Relaxed surfaces of Cr3GeC (Cmcm)

Miller indices refer to the conventional cell with roughly a = 2.9 Å, b = 10.1 Å, c = 7.5 Å. A slab's termination, or an adsorbate's site, needn't be the most stable one. Unless it was free, the lattice is the bulk crystal's, which may come from another functional.

A (130) slab (20 C, 60 Cr and 20 Ge atoms), relaxed in r2SCAN:
100
Lattice="7.877 0 0 0 13.5266 0 0 0 24.1048" pbc="T T F"
Ge 1.969 3.976 7.134
Ge 1.969 10.739 7.134
Cr 0.369 1.967 7.453
Cr 3.569 1.967 7.453
Cr 1.969 6.53 7.517
Cr 0.369 8.73 7.453
Cr 3.569 8.73 7.453
Cr 1.969 13.293 7.517
C 3.982 0.005 7.563
C 7.833 0.005 7.563
C 3.982 6.769 7.563
C 7.833 6.769 7.563
Ge 5.908 2.975 7.705
Ge 5.908 9.738 7.705
Cr 5.908 0.352 7.891
Cr 4.304 4.906 7.931
Cr 7.512 4.906 7.931
Cr 5.908 7.115 7.891
Cr 4.304 11.67 7.931
Cr 7.512 11.67 7.931
Ge 1.969 2.092 9.406
Ge 1.969 8.855 9.406
Cr 0.362 0.104 9.608
Cr 3.577 0.104 9.608
Cr 0.362 6.867 9.608
Cr 3.577 6.867 9.608
Cr 1.969 4.666 9.687
Cr 1.969 11.429 9.687
C 3.958 4.922 9.83
C 7.857 4.922 9.83
C 3.958 11.685 9.83
C 7.857 11.685 9.83
Cr 5.908 5.22 10.049
Cr 5.908 11.983 10.049
Cr 4.309 2.978 10.096
Cr 7.506 2.978 10.096
Cr 4.309 9.741 10.096
Cr 7.506 9.741 10.096
Ge 5.908 1.033 10.318
Ge 5.908 7.796 10.318
Ge 1.969 0.237 11.574
Ge 1.969 7.001 11.574
Cr 0.343 5.017 11.786
Cr 3.596 5.017 11.786
Cr 0.343 11.78 11.786
Cr 3.596 11.78 11.786
Cr 1.969 2.834 11.878
Cr 1.969 9.597 11.878
C 0 3.086 12.052
C 3.938 3.086 12.052
C 0 9.85 12.052
C 3.938 9.85 12.052
Cr 5.908 3.339 12.227
Cr 5.908 10.103 12.227
Cr 4.281 1.156 12.319
Cr 7.534 1.156 12.319
Cr 4.281 7.92 12.319
Cr 7.534 7.92 12.319
Ge 5.908 5.936 12.53
Ge 5.908 12.699 12.53
Ge 1.969 5.14 13.787
Ge 1.969 11.904 13.787
Cr 0.371 3.195 14.009
Cr 3.568 3.195 14.009
Cr 0.371 9.958 14.009
Cr 3.568 9.958 14.009
Cr 1.969 0.953 14.056
Cr 1.969 7.716 14.056
C 0.02 1.251 14.275
C 3.919 1.251 14.275
C 0.02 8.014 14.275
C 3.919 8.014 14.275
Cr 5.908 1.507 14.418
Cr 5.908 8.27 14.418
Cr 4.3 6.069 14.496
Cr 7.515 6.069 14.496
Cr 4.3 12.833 14.496
Cr 7.515 12.833 14.496
Ge 5.908 4.081 14.699
Ge 5.908 10.845 14.699
Cr 0.365 1.267 16.174
Cr 3.573 1.267 16.174
Cr 1.969 5.821 16.214
Cr 0.365 8.03 16.174
Cr 3.573 8.03 16.174
Cr 1.969 12.584 16.214
Ge 1.969 3.198 16.4
Ge 1.969 9.962 16.4
C 0.044 6.168 16.542
C 3.895 6.168 16.542
C 0.044 12.931 16.542
C 3.895 12.931 16.542
Cr 5.908 6.406 16.588
Cr 5.908 13.17 16.588
Cr 4.308 4.206 16.652
Cr 7.508 4.206 16.652
Cr 4.308 10.969 16.652
Cr 7.508 10.969 16.652
Ge 5.908 2.197 16.971
Ge 5.908 8.961 16.971
